Relaxed structures from a DFT study of Mo on Zn's site in ZnO (P63mc)

They can include metastable forms and reference structures, such as a clean host or a free molecule. Learned potentials proposed many of the starting structures, and made any amorphous part.

A periodic cell (MoO150Zn149, charge +2, net moment 2 μB), relaxed in DD-r2SCAN (23.1% exact exchange):
300
Lattice="16.1289 0 0 -8.0644 13.968 0 0 0 15.5288" pbc="T T T"
Zn 6.464 1.871 0.022
Zn 12.888 1.871 0.022
Zn -1.628 4.664 0.022
Zn 1.612 4.676 0.037
Zn 4.851 4.664 0.022
Zn -4.84 10.227 0.022
Zn 8.064 10.227 0.022
Zn -3.21 13.027 0.037
Zn 6.433 13.027 0.037
O 0.022 1.849 1.963
O 3.201 1.849 1.963
O 6.446 1.864 1.982
O 9.676 1.862 1.965
O 12.906 1.864 1.982
O -1.613 4.652 1.982
O 1.612 4.655 1.993
O 4.836 4.652 1.982
O 8.063 4.656 1.964
O 11.289 4.656 1.964
O -0.001 7.449 1.964
O 3.224 7.449 1.964
O -3.226 7.45 1.965
O 6.449 7.45 1.965
O 9.676 7.45 1.964
O -4.843 10.246 1.982
O -1.615 10.245 1.964
O 1.612 10.243 1.959
O 4.838 10.245 1.964
O 8.066 10.246 1.982
O -3.228 13.037 1.993
O -0.003 13.037 1.964
O 3.226 13.037 1.964
O 6.451 13.037 1.993
O -6.453 13.064 1.963
Zn 4.837 0.935 2.59
Zn 8.067 0.928 2.587
Zn 11.285 0.928 2.587
Zn 14.515 0.935 2.59
Zn -0.004 3.723 2.59
Zn 3.227 3.723 2.59
Zn 6.458 3.73 2.595
Zn 9.676 3.725 2.582
Zn 12.894 3.73 2.595
Zn -1.614 6.524 2.587
Zn 1.612 6.53 2.593
Zn 4.837 6.524 2.587
Zn 8.063 6.519 2.582
Zn 11.289 6.519 2.582
Zn -3.222 9.31 2.587
Zn 0.001 9.313 2.581
Zn 3.223 9.313 2.581
Zn 6.445 9.31 2.587
Zn 9.676 9.303 2.595
Zn -4.843 12.105 2.59
Zn -1.605 12.1 2.593
Zn 1.612 12.104 2.581
Zn 4.828 12.1 2.593
Zn 8.066 12.105 2.59
Zn 1.612 0.931 2.656
O 4.839 0.932 4.566
O 8.065 0.928 4.556
O 11.287 0.928 4.556
O 14.513 0.932 4.566
O -0.003 3.726 4.566
O 3.226 3.726 4.566
O 6.451 3.725 4.563
O 9.676 3.725 4.551
O 12.901 3.725 4.563
O -1.612 6.522 4.556
O 1.612 6.522 4.561
O 4.836 6.522 4.556
O 8.063 6.519 4.551
O 11.289 6.519 4.551
O -3.223 9.312 4.556
O 0 9.313 4.55
O 3.223 9.313 4.55
O 6.447 9.312 4.556
O 9.676 9.312 4.563
O -4.84 12.104 4.566
O -1.611 12.104 4.561
O 1.612 12.105 4.55
O 4.835 12.104 4.561
O 8.063 12.104 4.566
O 1.612 0.931 4.65
Zn -0.04 1.885 5.174
Zn 3.263 1.885 5.174
Zn 6.465 1.865 5.17
Zn 9.676 1.865 5.167
Zn 12.887 1.865 5.17
Zn -1.624 4.668 5.17
Zn 1.612 4.668 5.169
Zn 4.847 4.668 5.17
Zn 8.068 4.659 5.169
Zn 11.284 4.659 5.169
Zn -3.229 7.449 5.167
Zn 6.452 7.449 5.167
Zn 9.676 7.444 5.169
Zn -0.002 7.456 5.171
Zn 3.225 7.456 5.171
Zn -4.835 10.229 5.17
Zn -1.609 10.239 5.171
Zn 1.612 10.243 5.167
Zn 4.832 10.239 5.171
Zn 8.058 10.229 5.17
Zn -6.453 12.992 5.174
Zn -3.217 13.031 5.169
Zn 0.005 13.035 5.171
Zn 3.219 13.035 5.171
Zn 6.44 13.031 5.169
O 6.455 1.865 7.145
O 9.676 1.866 7.139
O 12.897 1.865 7.145
O -1.619 4.659 7.145
O 1.612 4.657 7.147
O 4.842 4.659 7.145
O 8.065 4.657 7.141
O 11.287 4.657 7.141
O -3.23 7.448 7.139
O 6.453 7.448 7.139
O 9.676 7.448 7.141
O -0.002 7.45 7.143
O 3.225 7.45 7.143
O -4.84 10.238 7.145
O -1.614 10.243 7.143
O 1.612 10.243 7.139
O 4.838 10.243 7.143
O 8.063 10.238 7.145
O -3.226 13.036 7.147
O -0.001 13.038 7.143
O 3.224 13.038 7.143
O 6.449 13.036 7.147
O -0.013 1.869 7.195
O 3.236 1.869 7.195
O -6.453 13.023 7.195
Zn 1.612 0.931 7.441
Zn 4.876 0.917 7.76
Zn 8.073 0.93 7.753
Zn 11.279 0.93 7.753
Zn 14.476 0.917 7.76
Zn 6.459 3.73 7.754
Zn 9.676 3.727 7.754
Zn 12.893 3.73 7.754
Zn -0.008 3.766 7.76
Zn 3.231 3.766 7.76
Zn -1.618 6.528 7.753
Zn 1.612 6.533 7.757
Zn 4.841 6.528 7.753
Zn 8.065 6.518 7.754
Zn 11.287 6.518 7.754
Zn -3.221 9.304 7.753
Zn 0.002 9.314 7.755
Zn 3.222 9.314 7.755
Zn 6.444 9.304 7.753
Zn 9.676 9.302 7.754
Zn -4.808 12.079 7.76
Zn -1.602 12.099 7.757
Zn 1.612 12.103 7.755
Zn 4.825 12.099 7.757
Zn 8.031 12.079 7.76
O 4.849 0.923 9.743
O 8.067 0.927 9.726
O 11.285 0.927 9.726
O 14.503 0.923 9.743
O 0 3.739 9.743
O 3.223 3.739 9.743
O 6.448 3.724 9.73
O 9.676 3.724 9.726
O 12.904 3.724 9.73
O -1.613 6.524 9.726
O 1.612 6.52 9.732
O 4.836 6.524 9.726
O 8.062 6.519 9.726
O 11.29 6.519 9.726
O -3.222 9.311 9.726
O 0 9.313 9.727
O 3.223 9.313 9.727
O 6.445 9.311 9.726
O 9.676 9.315 9.73
O -4.827 12.1 9.743
O -1.613 12.105 9.732
O 1.612 12.104 9.728
O 4.836 12.105 9.732
O 8.05 12.1 9.743
Zn -0.086 1.911 10.29
Zn 3.309 1.911 10.29
Zn 6.48 1.87 10.345
Zn 9.676 1.866 10.339
Zn 12.872 1.87 10.345
Zn -1.636 4.678 10.345
Zn 4.859 4.678 10.345
Zn 8.069 4.659 10.341
Zn 11.283 4.659 10.341
Zn -3.23 7.448 10.339
Zn 6.453 7.448 10.339
Zn 9.676 7.443 10.341
Zn -0.003 7.457 10.342
Zn 3.226 7.457 10.342
Zn -4.831 10.214 10.345
Zn -1.608 10.238 10.342
Zn 1.612 10.243 10.343
Zn 4.832 10.238 10.342
Zn 8.055 10.214 10.345
Zn -6.453 12.939 10.29
Zn 0.006 13.035 10.342
Zn 3.217 13.035 10.342
O 1.612 0.931 10.421
Zn 1.612 4.68 10.358
Zn -3.207 13.025 10.358
Zn 6.43 13.025 10.358
O 6.457 1.87 12.318
O 9.676 1.869 12.311
O 12.896 1.87 12.318
O 1.612 4.64 12.334
O -1.623 4.658 12.318
O 4.847 4.658 12.318
O 8.065 4.657 12.312
O 11.287 4.657 12.312
O -3.232 7.447 12.311
O -0.004 7.445 12.316
O 3.227 7.445 12.316
O 6.455 7.447 12.311
O 9.676 7.448 12.312
O -4.843 10.234 12.318
O -1.62 10.244 12.316
O 1.612 10.243 12.315
O 4.843 10.244 12.316
O 8.066 10.234 12.318
O -3.241 13.045 12.334
O -0.004 13.042 12.316
O 3.228 13.042 12.316
O 6.465 13.045 12.334
O -0.031 1.88 12.402
O 3.254 1.88 12.402
O -6.453 13.003 12.402
Mo 1.612 0.931 12.62
Zn 8.082 0.932 12.939
Zn 11.27 0.932 12.939
Zn 6.468 3.735 12.946
Zn 9.676 3.73 12.935
Zn 12.884 3.735 12.946
Zn -1.624 6.534 12.939
Zn 1.612 6.541 12.939
Zn 4.847 6.534 12.939
Zn 8.067 6.516 12.935
Zn 11.285 6.516 12.935
Zn -3.219 9.296 12.939
Zn 0 9.313 12.931
Zn 3.223 9.313 12.931
Zn 6.442 9.296 12.939
Zn 9.676 9.292 12.946
Zn -1.595 12.095 12.939
Zn 1.612 12.104 12.931
Zn 4.818 12.095 12.939
Zn 4.945 0.899 13.004
Zn 14.407 0.899 13.004
Zn -0.027 3.834 13.004
Zn 3.251 3.834 13.004
Zn -4.758 12.028 13.004
Zn 7.981 12.028 13.004
O 1.612 0.931 14.702
O 4.833 0.928 14.94
O 8.058 0.933 14.906
O 11.294 0.933 14.906
O 14.519 0.928 14.94
O 0.004 3.723 14.94
O 3.219 3.723 14.94
O 6.446 3.723 14.911
O 9.676 3.724 14.903
O 12.906 3.723 14.911
O -1.613 6.514 14.906
O 1.612 6.514 14.904
O 4.836 6.514 14.906
O 8.062 6.519 14.903
O 11.29 6.519 14.903
O -3.231 9.316 14.906
O -0.002 9.312 14.9
O 3.226 9.312 14.9
O 6.454 9.316 14.906
O 9.676 9.317 14.911
O -4.839 12.111 14.94
O -1.618 12.108 14.904
O 1.612 12.107 14.9
O 4.841 12.108 14.904
O 8.062 12.111 14.94
Zn 0.008 1.857 15.527
Zn 3.215 1.857 15.527
Zn 9.676 1.864 15.527
Zn 8.067 4.659 15.526
Zn 11.285 4.659 15.526
Zn -3.228 7.449 15.527
Zn 6.451 7.449 15.527
Zn 9.676 7.445 15.526
Zn -0.002 7.454 15.526
Zn 3.225 7.454 15.526
Zn -1.611 10.241 15.526
Zn 1.612 10.243 15.52
Zn 4.834 10.24 15.526
Zn -6.453 13.048 15.527
Zn 0.003 13.036 15.526
Zn 3.22 13.036 15.526

A periodic cell (MoO150Zn149, charge +3, net moment 1 μB), relaxed in r2SCAN:
300
Lattice="16.1778 0 0 -8.0889 14.0103 0 0 0 15.6339" pbc="T T T"
Zn -0.021 1.881 0.028
Zn 3.255 1.88 0.028
Zn 6.491 1.88 0.027
Zn 12.92 1.88 0.027
Zn -1.638 4.685 0.031
Zn 4.872 4.685 0.03
Zn 8.093 4.673 -0.001
Zn 11.319 4.673 -0.001
Zn -3.236 7.471 0
Zn -0.002 7.481 0.001
Zn 3.237 7.481 0.001
Zn 6.47 7.471 -0.001
Zn 9.706 7.464 0
Zn -4.851 10.245 0.039
Zn 8.085 10.245 0.039
Zn -1.613 10.271 0.001
Zn 4.847 10.271 0.001
Zn -6.472 13.039 0.045
Zn 0.006 13.076 0
Zn 3.228 13.076 0
Zn 1.617 4.704 0.055
Zn -3.207 13.068 0.058
Zn 6.442 13.068 0.058
O 0.028 1.852 1.983
O 3.206 1.852 1.983
O 6.464 1.87 1.991
O 9.706 1.867 1.97
O 12.948 1.87 1.991
O -1.617 4.666 1.994
O 1.617 4.671 2.012
O 4.851 4.665 1.994
O 8.087 4.67 1.971
O 11.325 4.67 1.971
O -3.235 7.474 1.972
O -0.001 7.472 1.973
O 3.235 7.471 1.973
O 6.469 7.474 1.972
O 9.706 7.474 1.972
O -4.858 10.281 2
O -1.62 10.277 1.972
O 1.617 10.276 1.966
O 4.855 10.277 1.972
O 8.092 10.281 2
O -6.472 13.109 1.991
O -3.239 13.078 2.014
O -0.003 13.078 1.971
O 3.237 13.078 1.971
O 6.473 13.078 2.013
Zn 4.858 0.939 2.621
Zn 8.094 0.932 2.607
Zn 11.318 0.932 2.607
Zn 14.554 0.939 2.621
Zn -0.004 3.741 2.619
Zn 3.239 3.741 2.619
Zn 6.48 3.742 2.618
Zn 9.706 3.737 2.6
Zn 12.932 3.742 2.618
Zn -1.618 6.546 2.609
Zn 4.852 6.546 2.609
Zn 8.088 6.538 2.601
Zn 11.324 6.538 2.601
Zn 1.617 6.556 2.618
Zn -3.228 9.336 2.61
Zn 0.002 9.343 2.599
Zn 3.232 9.343 2.599
Zn 6.462 9.336 2.61
Zn 9.706 9.327 2.621
Zn -4.851 12.138 2.631
Zn -1.603 12.135 2.617
Zn 1.617 12.141 2.598
Zn 4.837 12.135 2.617
Zn 8.085 12.138 2.631
Zn 1.617 0.938 2.706
O 4.858 0.934 4.599
O 8.09 0.931 4.582
O 11.322 0.931 4.582
O 14.554 0.934 4.599
O -0.001 3.741 4.599
O 3.236 3.741 4.598
O 6.47 3.736 4.592
O 9.706 3.736 4.575
O 12.942 3.736 4.592
O -1.616 6.542 4.583
O 1.617 6.543 4.591
O 4.85 6.542 4.583
O 8.087 6.538 4.576
O 11.325 6.538 4.576
O -3.23 9.339 4.584
O 0.001 9.341 4.575
O 3.234 9.341 4.575
O 6.465 9.339 4.584
O 9.706 9.339 4.594
O -4.852 12.14 4.611
O -1.614 12.14 4.59
O 1.617 12.141 4.574
O 4.848 12.14 4.59
O 8.086 12.14 4.611
O 1.617 0.932 4.708
Zn -0.054 1.9 5.213
Zn 3.288 1.9 5.213
Zn 6.491 1.873 5.213
Zn 9.706 1.872 5.203
Zn 12.92 1.873 5.213
Zn -1.631 4.685 5.212
Zn 1.617 4.687 5.213
Zn 4.865 4.685 5.212
Zn 8.095 4.674 5.204
Zn 11.317 4.674 5.204
Zn -3.238 7.469 5.205
Zn -0.002 7.481 5.209
Zn 3.236 7.481 5.209
Zn 6.473 7.469 5.205
Zn 9.706 7.462 5.206
Zn -4.846 10.25 5.21
Zn -1.611 10.269 5.209
Zn 1.617 10.275 5.201
Zn 4.845 10.269 5.209
Zn 8.08 10.25 5.21
Zn -6.472 13.019 5.226
Zn -3.217 13.071 5.211
Zn 0.008 13.075 5.207
Zn 3.226 13.075 5.207
Zn 6.451 13.071 5.211
O -0.021 1.879 7.246
O 3.256 1.879 7.246
O 6.476 1.872 7.195
O 9.706 1.873 7.182
O 12.936 1.872 7.195
O -1.622 4.672 7.195
O 1.617 4.671 7.199
O 4.856 4.672 7.194
O 8.09 4.67 7.183
O 11.322 4.671 7.183
O -3.238 7.467 7.184
O -0.002 7.473 7.188
O 3.236 7.473 7.188
O 6.473 7.467 7.184
O 9.706 7.467 7.184
O -4.853 10.261 7.194
O -1.619 10.273 7.189
O 1.617 10.275 7.18
O 4.853 10.273 7.189
O 8.087 10.261 7.194
O -3.227 13.078 7.198
O 0.002 13.079 7.187
O 3.232 13.079 7.187
O 6.462 13.078 7.198
O -6.472 13.055 7.277
Zn 1.617 0.942 7.412
Zn 4.898 0.92 7.819
Zn 8.102 0.933 7.806
Zn 11.31 0.933 7.806
Zn 14.514 0.92 7.819
Zn 6.482 3.744 7.809
Zn 9.706 3.739 7.805
Zn 12.93 3.744 7.809
Zn -0.008 3.783 7.819
Zn 3.242 3.783 7.819
Zn -1.621 6.548 7.807
Zn 4.855 6.548 7.807
Zn 8.09 6.535 7.806
Zn 11.322 6.535 7.806
Zn 1.617 6.557 7.81
Zn -3.224 9.325 7.808
Zn 0.004 9.342 7.807
Zn 3.23 9.342 7.807
Zn 6.458 9.325 7.808
Zn 9.706 9.322 7.809
Zn -4.799 12.102 7.8
Zn -1.596 12.132 7.811
Zn 1.617 12.138 7.806
Zn 4.83 12.132 7.811
Zn 8.034 12.102 7.8
O 4.854 0.924 9.818
O 8.089 0.931 9.788
O 11.323 0.931 9.788
O 14.558 0.924 9.818
O 0.01 3.741 9.818
O 3.225 3.741 9.818
O 6.465 3.735 9.793
O 9.706 3.736 9.785
O 12.947 3.735 9.793
O -1.614 6.539 9.789
O 1.617 6.542 9.794
O 4.848 6.539 9.789
O 8.087 6.539 9.786
O 11.325 6.539 9.786
O -3.231 9.34 9.791
O 0.002 9.342 9.787
O 3.233 9.342 9.787
O 6.465 9.34 9.79
O 9.706 9.345 9.793
O -4.835 12.14 9.809
O -1.614 12.14 9.795
O 1.617 12.14 9.786
O 4.849 12.14 9.795
O 8.069 12.14 9.809
Zn -6.472 13.013 10.175
Zn -0.078 1.913 10.345
Zn 3.312 1.913 10.346
Zn 6.503 1.879 10.413
Zn 9.706 1.873 10.407
Zn 12.909 1.879 10.413
Zn -1.64 4.691 10.417
Zn 1.617 4.706 10.435
Zn 4.874 4.691 10.417
Zn 8.094 4.674 10.409
Zn 11.317 4.674 10.409
Zn -3.238 7.467 10.407
Zn -0.002 7.483 10.413
Zn 3.237 7.483 10.413
Zn 6.472 7.467 10.407
Zn 9.706 7.462 10.41
Zn -4.846 10.238 10.415
Zn 8.08 10.238 10.415
Zn -1.61 10.267 10.413
Zn 1.617 10.275 10.413
Zn 4.844 10.267 10.413
Zn -3.202 13.062 10.431
Zn 0.011 13.075 10.411
Zn 3.223 13.075 10.411
Zn 6.436 13.062 10.431
O 1.617 0.909 10.587
O 6.466 1.877 12.395
O 9.706 1.877 12.386
O 12.946 1.878 12.395
O -1.619 4.661 12.398
O 1.617 4.663 12.417
O 4.853 4.66 12.398
O 8.088 4.669 12.388
O 11.324 4.669 12.388
O -3.24 7.461 12.387
O -0.006 7.469 12.393
O 3.24 7.469 12.393
O 6.474 7.461 12.387
O 9.706 7.468 12.389
O -4.858 10.257 12.396
O -1.628 10.277 12.394
O 1.617 10.277 12.392
O 4.862 10.277 12.394
O 8.092 10.257 12.396
O -3.251 13.089 12.415
O -0.003 13.087 12.392
O 3.237 13.087 12.392
O 6.485 13.089 12.415
O 0.04 1.867 12.531
O 3.194 1.866 12.53
O -6.471 13.074 12.606
Mo 1.617 0.86 12.766
Zn 8.108 0.94 13.026
Zn 11.303 0.94 13.026
Zn 9.706 3.743 13.023
Zn 6.489 3.75 13.038
Zn 12.923 3.75 13.038
Zn 8.093 6.532 13.023
Zn 11.319 6.532 13.023
Zn -1.626 6.551 13.027
Zn 1.617 6.577 13.032
Zn 4.86 6.551 13.027
Zn -3.219 9.308 13.028
Zn 0.002 9.343 13.02
Zn 3.233 9.343 13.02
Zn 6.453 9.308 13.028
Zn 9.706 9.309 13.043
Zn -1.583 12.129 13.03
Zn 1.617 12.143 13.019
Zn 4.817 12.129 13.03
Zn 4.978 0.896 13.103
Zn 14.434 0.896 13.103
Zn -0.017 3.874 13.113
Zn 3.252 3.874 13.113
Zn -4.696 12.015 13.125
Zn 7.931 12.015 13.124
O 1.617 0.945 14.74
O 4.841 0.93 15.038
O 8.081 0.936 14.998
O 11.331 0.936 14.998
O 14.57 0.93 15.038
O 0.01 3.733 15.049
O 3.224 3.733 15.049
O 6.463 3.734 15.007
O 9.706 3.735 14.997
O 12.949 3.734 15.007
O -1.615 6.533 15
O 1.617 6.536 15.002
O 4.849 6.533 15
O 8.086 6.54 14.998
O 11.326 6.54 14.998
O -3.241 9.347 15
O -0.002 9.342 14.994
O 3.237 9.342 14.994
O 6.475 9.347 15
O 9.706 9.35 15.012
O -1.625 12.147 15
O 1.617 12.145 14.993
O 4.859 12.147 15
O -4.854 12.153 15.05
O 8.088 12.153 15.049
Zn 9.706 1.87 15.631
Zn 1.617 10.276 15.626

A periodic cell (MoO150Zn149, charge +2, net moment 2 μB), relaxed in r2SCAN:
300
Lattice="16.1778 0 0 -8.0889 14.0103 0 0 0 15.6339" pbc="T T T"
Zn 0.011 1.861 -0.001
Zn 3.222 1.861 -0.001
Zn 6.483 1.876 0.025
Zn 9.705 1.869 0.001
Zn 12.928 1.876 0.025
Zn -1.633 4.678 0.025
Zn 1.616 4.69 0.041
Zn 4.866 4.678 0.025
Zn 8.092 4.673 0
Zn 11.319 4.673 0
Zn -3.238 7.472 0.001
Zn -0.002 7.477 0.001
Zn 3.235 7.477 0.001
Zn 6.47 7.472 0.001
Zn 9.705 7.468 0
Zn -4.855 10.259 0.025
Zn -1.616 10.271 0.001
Zn 4.849 10.271 0.001
Zn 8.088 10.259 0.025
Zn -6.472 13.091 -0.001
Zn -3.219 13.067 0.041
Zn 0.003 13.075 0.001
Zn 3.23 13.076 0.001
Zn 6.453 13.067 0.04
O 0.022 1.855 1.971
O 3.211 1.855 1.971
O 6.466 1.869 1.993
O 9.705 1.867 1.975
O 12.945 1.869 1.993
O -1.618 4.666 1.993
O 1.616 4.669 2.005
O 4.851 4.666 1.993
O 8.087 4.67 1.974
O 11.323 4.67 1.974
O -3.236 7.473 1.975
O -0.001 7.471 1.975
O 3.234 7.471 1.975
O 6.469 7.473 1.975
O 9.705 7.473 1.974
O -4.857 10.277 1.993
O -1.62 10.275 1.975
O 1.616 10.274 1.97
O 4.853 10.275 1.975
O 8.09 10.277 1.993
O -6.472 13.103 1.971
O -3.238 13.077 2.005
O -0.002 13.077 1.975
O 3.236 13.077 1.975
O 6.471 13.077 2.004
Zn 4.85 0.938 2.611
Zn 8.092 0.931 2.608
Zn 11.319 0.931 2.608
Zn 14.56 0.938 2.611
Zn -0.004 3.732 2.611
Zn 3.237 3.733 2.611
Zn 6.478 3.741 2.615
Zn 9.705 3.736 2.602
Zn 12.933 3.741 2.615
Zn -1.618 6.544 2.608
Zn 1.616 6.549 2.614
Zn 4.851 6.544 2.608
Zn 8.088 6.538 2.602
Zn 11.323 6.538 2.602
Zn -3.232 9.338 2.608
Zn 0.001 9.342 2.601
Zn 3.232 9.342 2.601
Zn 6.465 9.338 2.608
Zn 9.705 9.331 2.616
Zn -4.859 12.142 2.611
Zn -1.609 12.137 2.614
Zn 1.617 12.14 2.601
Zn 4.842 12.137 2.613
Zn 8.092 12.142 2.611
Zn 1.616 0.934 2.673
O 4.853 0.935 4.594
O 8.089 0.931 4.584
O 11.321 0.931 4.584
O 14.558 0.935 4.594
O -0.003 3.736 4.594
O 3.236 3.736 4.594
O 6.471 3.737 4.59
O 9.705 3.736 4.579
O 12.94 3.737 4.59
O -1.617 6.542 4.584
O 1.616 6.542 4.589
O 4.85 6.541 4.584
O 8.087 6.539 4.579
O 11.323 6.539 4.579
O -3.233 9.34 4.584
O 0 9.341 4.578
O 3.233 9.341 4.578
O 6.466 9.34 4.584
O 9.705 9.34 4.59
O -4.855 12.141 4.594
O -1.616 12.141 4.589
O 1.617 12.141 4.578
O 4.849 12.141 4.589
O 8.088 12.141 4.594
O 1.616 0.934 4.671
Zn -0.037 1.889 5.215
Zn 3.27 1.889 5.214
Zn 6.484 1.871 5.208
Zn 9.705 1.871 5.205
Zn 12.927 1.871 5.208
Zn -1.629 4.681 5.208
Zn 1.616 4.682 5.206
Zn 4.861 4.681 5.208
Zn 8.093 4.673 5.207
Zn 11.318 4.673 5.207
Zn -3.239 7.471 5.205
Zn -0.002 7.479 5.209
Zn 3.235 7.479 5.209
Zn 6.472 7.471 5.205
Zn 9.705 7.466 5.207
Zn -4.85 10.261 5.208
Zn -1.614 10.271 5.209
Zn 1.617 10.275 5.205
Zn 4.847 10.27 5.209
Zn 8.083 10.261 5.208
Zn -6.472 13.035 5.214
Zn -3.227 13.071 5.206
Zn 0.005 13.074 5.209
Zn 3.229 13.074 5.209
Zn 6.46 13.071 5.206
O -0.014 1.875 7.243
O 3.247 1.876 7.243
O 6.475 1.871 7.19
O 9.705 1.872 7.184
O 12.936 1.872 7.19
O -1.624 4.673 7.19
O 1.616 4.673 7.191
O 4.857 4.673 7.19
O 8.09 4.671 7.185
O 11.321 4.672 7.186
O -3.24 7.471 7.184
O -0.002 7.473 7.188
O 3.235 7.473 7.188
O 6.473 7.47 7.184
O 9.705 7.47 7.186
O -4.855 10.268 7.19
O -1.619 10.274 7.188
O 1.617 10.275 7.184
O 4.852 10.273 7.188
O 8.088 10.268 7.19
O -6.472 13.062 7.243
O -3.235 13.075 7.191
O 0 13.077 7.188
O 3.234 13.077 7.188
O 6.468 13.075 7.191
Zn 1.616 0.934 7.512
Zn 4.892 0.919 7.815
Zn 8.098 0.933 7.808
Zn 11.313 0.933 7.808
Zn 14.518 0.919 7.815
Zn 6.479 3.742 7.81
Zn 9.705 3.738 7.809
Zn 12.931 3.742 7.81
Zn -0.008 3.779 7.815
Zn 3.241 3.779 7.815
Zn -1.623 6.548 7.808
Zn 4.856 6.548 7.808
Zn 8.089 6.537 7.809
Zn 11.322 6.538 7.81
Zn 1.616 6.553 7.812
Zn -3.23 9.332 7.808
Zn 0.002 9.342 7.81
Zn 3.231 9.342 7.81
Zn 6.463 9.332 7.808
Zn 9.705 9.33 7.81
Zn -4.821 12.115 7.815
Zn -1.606 12.135 7.812
Zn 1.617 12.139 7.811
Zn 4.839 12.135 7.812
Zn 8.054 12.115 7.815
O 4.867 0.924 9.805
O 8.092 0.93 9.789
O 11.319 0.93 9.789
O 14.544 0.924 9.805
O 6.468 3.735 9.793
O 9.705 3.736 9.789
O 12.943 3.735 9.793
O 0 3.754 9.805
O 3.233 3.754 9.805
O -1.617 6.544 9.789
O 1.616 6.541 9.795
O 4.85 6.544 9.789
O 8.087 6.539 9.789
O 11.324 6.539 9.789
O -3.231 9.339 9.789
O 0.001 9.342 9.79
O 3.232 9.342 9.79
O 6.464 9.339 9.789
O 9.705 9.343 9.793
O -4.839 12.135 9.805
O -1.617 12.141 9.795
O 1.617 12.14 9.79
O 4.85 12.141 9.795
O 8.071 12.135 9.805
Zn -0.087 1.918 10.355
Zn 3.32 1.918 10.355
Zn 6.5 1.876 10.418
Zn 9.705 1.871 10.413
Zn 12.91 1.876 10.418
Zn -1.641 4.693 10.418
Zn 1.616 4.695 10.432
Zn 4.874 4.693 10.418
Zn 8.093 4.674 10.414
Zn 11.317 4.674 10.414
Zn -3.239 7.471 10.413
Zn -0.003 7.48 10.416
Zn 3.236 7.48 10.416
Zn 6.472 7.471 10.413
Zn 9.705 7.466 10.414
Zn -4.846 10.244 10.418
Zn 8.079 10.244 10.418
Zn -1.613 10.269 10.416
Zn 1.617 10.275 10.417
Zn 4.846 10.269 10.416
Zn -6.473 12.977 10.355
Zn -3.215 13.064 10.432
Zn 0.006 13.074 10.416
Zn 3.227 13.074 10.416
Zn 6.448 13.064 10.432
O 1.616 0.934 10.484
O 6.476 1.876 12.398
O 9.705 1.874 12.392
O 12.934 1.876 12.398
O -1.629 4.672 12.398
O 1.616 4.655 12.414
O 4.862 4.672 12.398
O 8.089 4.671 12.392
O 11.321 4.671 12.392
O -3.242 7.47 12.392
O -0.004 7.467 12.396
O 3.237 7.467 12.396
O 6.475 7.469 12.392
O 9.705 7.47 12.392
O -4.858 10.265 12.398
O -1.625 10.275 12.396
O 1.617 10.275 12.395
O 4.858 10.275 12.396
O 8.091 10.265 12.398
O -3.25 13.084 12.414
O -0.004 13.082 12.396
O 3.237 13.082 12.396
O 6.483 13.084 12.414
O -0.038 1.89 12.478
O 3.271 1.889 12.479
O -6.472 13.034 12.479
Mo 1.616 0.934 12.704
Zn 8.106 0.935 13.031
Zn 11.305 0.935 13.031
Zn 6.488 3.747 13.038
Zn 9.705 3.741 13.026
Zn 12.923 3.747 13.038
Zn 8.092 6.536 13.026
Zn 11.319 6.536 13.026
Zn -1.629 6.554 13.031
Zn 1.616 6.561 13.031
Zn 4.862 6.554 13.031
Zn -3.228 9.324 13.031
Zn 0 9.341 13.023
Zn 3.233 9.341 13.023
Zn 6.461 9.324 13.031
Zn 9.705 9.32 13.038
Zn -1.599 12.131 13.031
Zn 1.617 12.141 13.023
Zn 4.833 12.131 13.031
Zn 4.961 0.902 13.095
Zn 14.45 0.902 13.094
Zn -0.028 3.846 13.095
Zn 3.26 3.847 13.095
Zn -4.772 12.065 13.095
Zn 8.005 12.065 13.095
O 1.617 0.934 14.797
O 4.847 0.93 15.039
O 8.082 0.936 15.005
O 11.328 0.936 15.005
O 14.563 0.93 15.039
O 0.004 3.734 15.039
O 3.229 3.734 15.039
O 6.466 3.734 15.009
O 9.705 3.735 15.001
O 12.945 3.734 15.009
O -1.618 6.533 15.005
O 1.616 6.534 15.004
O 4.851 6.533 15.005
O 8.086 6.539 15.001
O 11.324 6.539 15.001
O -3.24 9.344 15.005
O -0.002 9.34 14.998
O 3.235 9.34 14.998
O 6.473 9.344 15.004
O 9.705 9.345 15.009
O -4.853 12.148 15.039
O -1.622 12.145 15.004
O 1.617 12.144 14.998
O 4.856 12.144 15.003
O 8.087 12.148 15.039
Zn 1.616 10.275 15.629
